Relaxed structures from a DFT study of N(CH3)2 adsorbed on Si-terminated NiSi2(111)

They can include metastable forms and reference structures, such as a clean host or a free molecule. Learned potentials proposed many of the starting structures, and made any amorphous part.

A slab (C2H6NNi36Si72), relaxed in rev-vdW-DF2 with the first 54 atoms held:
117
Lattice="11.5344 0 0 -5.7672 9.9891 0 0 0 27.5" pbc="T T F"
Si 0 2.22 6
Si 3.845 2.22 6
Si 7.69 2.22 6
Si -1.922 5.55 6
Si 1.922 5.55 6
Si 5.767 5.55 6
Si -3.845 8.879 6
Si 0 8.879 6
Si 3.845 8.879 6
Ni 1.922 1.11 6.785
Ni 5.767 1.11 6.785
Ni 9.612 1.11 6.785
Ni 0 4.44 6.785
Ni 3.845 4.44 6.785
Ni 7.69 4.44 6.785
Ni -1.922 7.769 6.785
Ni 1.922 7.769 6.785
Ni 5.767 7.769 6.785
Si 0 0 7.57
Si 3.845 0 7.57
Si 7.69 0 7.57
Si -1.922 3.33 7.57
Si 1.922 3.33 7.57
Si 5.767 3.33 7.57
Si -3.845 6.659 7.57
Si 0 6.659 7.57
Si 3.845 6.659 7.57
Si 1.922 1.11 9.139
Si 5.767 1.11 9.139
Si 9.612 1.11 9.139
Si 0 4.44 9.139
Si 3.845 4.44 9.139
Si 7.69 4.44 9.139
Si -1.922 7.769 9.139
Si 1.922 7.769 9.139
Si 5.767 7.769 9.139
Ni 0 0 9.924
Ni 3.845 0 9.924
Ni 7.69 0 9.924
Ni -1.922 3.33 9.924
Ni 1.922 3.33 9.924
Ni 5.767 3.33 9.924
Ni -3.845 6.659 9.924
Ni 0 6.659 9.924
Ni 3.845 6.659 9.924
Si 0 2.22 10.709
Si 3.845 2.22 10.709
Si 7.69 2.22 10.709
Si -1.922 5.55 10.709
Si 1.922 5.55 10.709
Si 5.767 5.55 10.709
Si -3.845 8.879 10.709
Si 0 8.879 10.709
Si 3.845 8.879 10.709
Si -1.889 3.31 12.267
Si 1.958 3.309 12.273
Si 5.8 3.309 12.274
Si -3.814 6.64 12.272
Si 0.032 6.642 12.272
Si 3.879 6.641 12.277
Si -5.736 9.966 12.272
Si -1.89 9.969 12.278
Si 1.955 9.968 12.274
Ni 0.035 2.197 13.058
Ni 3.881 2.2 13.065
Ni 7.73 2.201 13.062
Ni -1.889 5.527 13.059
Ni 1.956 5.528 13.055
Ni 5.805 5.526 13.065
Ni -3.814 8.855 13.058
Ni 0.036 8.857 13.064
Ni 3.88 8.861 13.066
Si 1.965 1.084 13.847
Si 5.805 1.086 13.844
Si 0.036 4.416 13.842
Si 1.959 7.747 13.85
Si -1.885 7.752 13.846
Si 9.652 1.089 13.857
Si 3.882 4.417 13.851
Si 7.729 4.418 13.857
Si 5.804 7.746 13.857
Si 0.062 2.178 15.434
Si 7.752 2.19 15.441
Si -1.87 5.528 15.434
Si 1.974 5.513 15.43
Si 5.827 5.511 15.45
Si 3.899 8.852 15.45
Si 3.907 2.183 15.47
Si -3.803 8.839 15.455
Si 0.057 8.852 15.466
Ni 1.983 1.071 16.138
Ni 5.838 1.084 16.12
Ni 0.049 4.403 16.146
Ni -1.869 7.745 16.138
Ni 9.676 1.078 16.169
Ni 3.898 4.411 16.154
Ni 7.752 4.413 16.168
Ni 1.982 7.73 16.153
Ni 5.813 7.73 16.166
Si -1.866 3.297 16.859
Si 1.97 3.293 16.866
Si 5.825 3.286 16.899
Si -3.779 6.643 16.899
Si 0.049 6.623 16.867
Si 3.894 6.622 16.867
Si -5.694 9.957 16.9
Si 1.971 9.962 16.898
Si -1.883 9.944 16.99
N 4.028 0.048 18.723
H 2.981 1.869 18.932
H -0.779 8.172 18.961
C 3.751 1.278 19.448
C -0.862 9.145 19.466
H 4.66 1.906 19.553
H 0.158 9.569 19.574
H 3.381 1.039 20.459
H -1.272 8.976 20.476

A slab (C2H6NNi36Si72), relaxed in rev-vdW-DF2 with the first 54 atoms held:
117
Lattice="11.5344 0 0 -5.7672 9.9891 0 0 0 27.5" pbc="T T F"
Si 0 2.22 6
Si 3.845 2.22 6
Si 7.69 2.22 6
Si -1.922 5.55 6
Si 1.922 5.55 6
Si 5.767 5.55 6
Si -3.845 8.879 6
Si 0 8.879 6
Si 3.845 8.879 6
Ni 1.922 1.11 6.785
Ni 5.767 1.11 6.785
Ni 9.612 1.11 6.785
Ni 0 4.44 6.785
Ni 3.845 4.44 6.785
Ni 7.69 4.44 6.785
Ni -1.922 7.769 6.785
Ni 1.922 7.769 6.785
Ni 5.767 7.769 6.785
Si 0 0 7.57
Si 3.845 0 7.57
Si 7.69 0 7.57
Si -1.922 3.33 7.57
Si 1.922 3.33 7.57
Si 5.767 3.33 7.57
Si -3.845 6.659 7.57
Si 0 6.659 7.57
Si 3.845 6.659 7.57
Si 1.922 1.11 9.139
Si 5.767 1.11 9.139
Si 9.612 1.11 9.139
Si 0 4.44 9.139
Si 3.845 4.44 9.139
Si 7.69 4.44 9.139
Si -1.922 7.769 9.139
Si 1.922 7.769 9.139
Si 5.767 7.769 9.139
Ni 0 0 9.924
Ni 3.845 0 9.924
Ni 7.69 0 9.924
Ni -1.922 3.33 9.924
Ni 1.922 3.33 9.924
Ni 5.767 3.33 9.924
Ni -3.845 6.659 9.924
Ni 0 6.659 9.924
Ni 3.845 6.659 9.924
Si 0 2.22 10.709
Si 3.845 2.22 10.709
Si 7.69 2.22 10.709
Si -1.922 5.55 10.709
Si 1.922 5.55 10.709
Si 5.767 5.55 10.709
Si -3.845 8.879 10.709
Si 0 8.879 10.709
Si 3.845 8.879 10.709
Si -1.887 3.311 12.271
Si 1.955 3.311 12.277
Si 5.802 3.314 12.273
Si -3.812 6.64 12.278
Si 0.034 6.638 12.271
Si 3.877 6.64 12.274
Si -5.734 9.971 12.274
Si -1.891 9.967 12.273
Si 1.955 9.97 12.268
Ni 0.033 2.198 13.066
Ni 3.882 2.198 13.055
Ni 7.728 2.199 13.059
Ni -1.883 5.527 13.057
Ni 1.958 5.532 13.065
Ni 5.802 5.529 13.065
Ni -3.81 8.86 13.065
Ni 0.037 8.857 13.059
Ni 3.876 8.861 13.061
Si 5.807 1.087 13.843
Si 7.728 4.423 13.846
Si -1.889 7.744 13.846
Si 5.806 7.747 13.843
Si 1.961 1.087 13.851
Si 9.648 1.089 13.857
Si 0.038 4.418 13.855
Si 3.883 4.418 13.851
Si 1.959 7.748 13.856
Si 0.052 2.182 15.449
Si 3.906 2.185 15.431
Si 7.748 2.199 15.435
Si 1.981 5.524 15.449
Si 0.047 8.838 15.435
Si 3.891 8.852 15.441
Si -1.852 5.509 15.453
Si 5.823 5.525 15.469
Si -3.796 8.844 15.468
Ni 5.83 1.073 16.146
Ni 7.749 4.417 16.137
Ni -1.873 7.729 16.138
Ni 5.806 7.747 16.119
Ni 1.982 1.083 16.154
Ni 9.662 1.085 16.168
Ni 0.068 4.401 16.163
Ni 3.898 4.402 16.154
Ni 1.968 7.739 16.168
Si -1.877 3.313 16.898
Si 1.983 3.295 16.865
Si 5.83 3.295 16.868
Si 0.036 6.628 16.898
Si 3.906 6.635 16.897
Si -5.715 9.948 16.898
Si -1.861 9.952 16.868
Si 1.977 9.958 16.858
Si -3.772 6.618 16.989
N 7.598 6.709 18.72
H 6.539 4.895 18.928
H -2.788 8.463 18.962
C 6.665 5.858 19.443
H 5.667 6.332 19.54
C -3.598 7.913 19.463
H -4.47 8.592 19.563
H 7.051 5.659 20.457
H -3.257 7.642 20.476
